Relaxed crystal structures

SnGe6 (R-3), relaxed in r2SCAN+rVV10:
{"group": "R-3", "cell": {"a": 10.818, "c": 10.005}, "sites": [["Sn", "6c", 0, 0, 0.1383], ["Ge", "18f", 0.2499, 0.0502, 0.218], ["Ge", "18f", 0.1397, 0.4286, 0.1303]]}

SnGe8 (P-3), relaxed in r2SCAN+rVV10:
{"group": "P-3", "cell": {"a": 7.049, "c": 9.971}, "sites": [["Sn", "2d", "1/3", "2/3", 0.1251], ["Ge", "2d", "1/3", "2/3", 0.863], ["Ge", "2c", 0, 0, 0.1256], ["Ge", "6g", 0.3318, 0.0145, 0.2144], ["Ge", "6g", 0.3328, 0.0013, 0.4602]]}

SnGe5 (P-1), relaxed in r2SCAN+rVV10:
{"group": "P-1", "cell": {"a": 7.106, "b": 7.105, "c": 7.109, "alpha": 80.44, "beta": 109.41, "gamma": 119.97}, "sites": [["Sn", "2i", 0.3942, 0.6645, 0.1856], ["Ge", "2i", 0.2656, 0.6647, 0.7949], ["Ge", "2i", 0.0621, -0.0004, 0.1863], ["Ge", "2i", 0.4381, 0.0129, 0.3169], ["Ge", "2i", 0.088, 0.3149, 0.3165], ["Ge", "2i", 0.7895, 0.6719, 0.3186]]}
